Relaxed structures: R-3m B(10-11) on P-3m1 CaMg2As2(0001)

3 cells of B(10-11) on 4 of CaMg2As2(0001), with [1-321] along [11-20]; the film is strained by +2.2% and −1.5% in the plane and +0.0% along its normal. The learned potential PET-MAD placed the film on the substrate, for up to three pairs of terminations. DFT then relaxed up to 6 Å on each side of the interface, with the rest of the substrate held and the rest of the film rigid, and the same atoms of each slab alone.

The strained slab of R-3m B(10-11) alone (B144), relaxed in r2SCAN+rVV10:
144
Lattice="8.6709 0 0 -4.3354 7.5092 0 0 0 28" pbc="T T F"
B 4.558 0.078 6.677
B 1.01 1.214 6.72
B 0.223 2.581 6.677
B 5.346 3.718 6.72
B 4.558 5.084 6.677
B 1.01 6.221 6.72
B 6.305 0.167 7.116
B 7.942 1.112 7.117
B 1.97 2.67 7.117
B 3.607 3.615 7.117
B -2.366 5.173 7.117
B -0.729 6.118 7.117
B 0.563 0.23 8.03
B 3.455 0.197 7.972
B 2.088 1.11 8.03
B 5.006 1.092 7.973
B -0.881 2.7 7.972
B 4.898 2.733 8.03
B 0.671 3.596 7.973
B 6.423 3.613 8.03
B 0.563 5.236 8.03
B 3.455 5.203 7.972
B 2.088 6.116 8.029
B 5.007 6.099 7.973
B 6.196 0.145 8.911
B -0.654 1.197 8.911
B 1.86 2.648 8.911
B 3.681 3.7 8.911
B -2.475 5.151 8.911
B -0.654 6.203 8.911
B 4.471 0.229 9.386
B 0.136 2.732 9.387
B 4.471 5.235 9.386
B 1.022 1.196 9.487
B 5.358 3.699 9.487
B 1.022 6.202 9.487
B 7.359 0.234 10.508
B 3.024 2.738 10.508
B -1.312 5.241 10.508
B 3.912 1.198 10.616
B -0.424 3.701 10.616
B 3.912 6.204 10.615
B 0.374 0.241 11.105
B 2.178 1.283 11.104
B 4.71 2.744 11.105
B -2.158 3.786 11.104
B 0.374 5.247 11.105
B 2.178 6.289 11.104
B 7.813 1.2 11.948
B 3.477 3.703 11.948
B -0.858 6.206 11.948
B 3.387 0.347 12.035
B 6.291 0.325 11.95
B 4.907 1.224 12.034
B -0.948 2.85 12.035
B 1.955 2.828 11.95
B 0.572 3.727 12.034
B -2.38 5.331 11.95
B 3.387 5.353 12.035
B 4.907 6.23 12.034
B 0.351 0.266 12.878
B 2.156 1.306 12.877
B 4.687 2.769 12.878
B -2.18 3.809 12.877
B 0.351 5.272 12.878
B 2.156 6.313 12.877
B 7.29 0.346 13.374
B 2.955 2.849 13.374
B -1.381 5.352 13.374
B 3.847 1.316 13.481
B -0.489 3.819 13.481
B 3.847 6.322 13.481
B 1.52 0.325 14.52
B 5.855 2.828 14.52
B 1.52 5.331 14.52
B 6.747 1.292 14.623
B 2.412 3.795 14.623
B -1.923 6.298 14.623
B 3.212 0.331 15.121
B 5.016 1.373 15.119
B -1.123 2.834 15.121
B 0.68 3.876 15.119
B 3.212 5.337 15.121
B -3.655 6.38 15.119
B 0.458 0.415 15.966
B 1.98 1.29 15.964
B 4.793 2.918 15.966
B 6.315 3.793 15.964
B 0.458 5.421 15.966
B 1.98 6.296 15.964
B 6.225 0.438 16.05
B 7.745 1.315 16.05
B 1.89 2.941 16.05
B 3.41 3.818 16.05
B -2.446 5.444 16.05
B -0.926 6.321 16.05
B 3.189 0.357 16.894
B 4.994 1.397 16.893
B -1.146 2.86 16.894
B 0.658 3.9 16.893
B 3.189 5.363 16.894
B -3.677 6.403 16.893
B 1.452 0.444 17.372
B 5.787 2.947 17.372
B 1.452 5.45 17.372
B 6.686 1.394 17.483
B 2.35 3.897 17.483
B -1.985 6.4 17.483
B 4.33 0.458 18.488
B -0.005 2.961 18.488
B 4.33 5.464 18.488
B 0.883 1.422 18.591
B 5.219 3.925 18.591
B 0.883 6.428 18.591
B 6.013 0.446 19.069
B -0.837 1.498 19.065
B 1.678 2.949 19.069
B 3.498 4.001 19.065
B -2.658 5.452 19.069
B -0.837 6.504 19.065
B 3.262 0.542 19.93
B 4.791 1.424 19.927
B -1.074 3.046 19.93
B 0.455 3.927 19.927
B 3.262 5.548 19.93
B 4.79 6.43 19.927
B 0.349 0.554 20.006
B 1.901 1.451 20.007
B 4.685 3.057 20.006
B 6.237 3.955 20.007
B 0.349 5.56 20.006
B 1.901 6.458 20.007
B 6.099 0.549 20.855
B 7.7 1.472 20.852
B 1.764 3.052 20.855
B 3.364 3.975 20.852
B -2.571 5.555 20.855
B -0.971 6.478 20.852
B 4.339 0.445 21.243
B 0.003 2.948 21.243
B 4.339 5.451 21.243
B 0.796 1.572 21.302
B 5.131 4.075 21.302
B 0.796 6.578 21.302
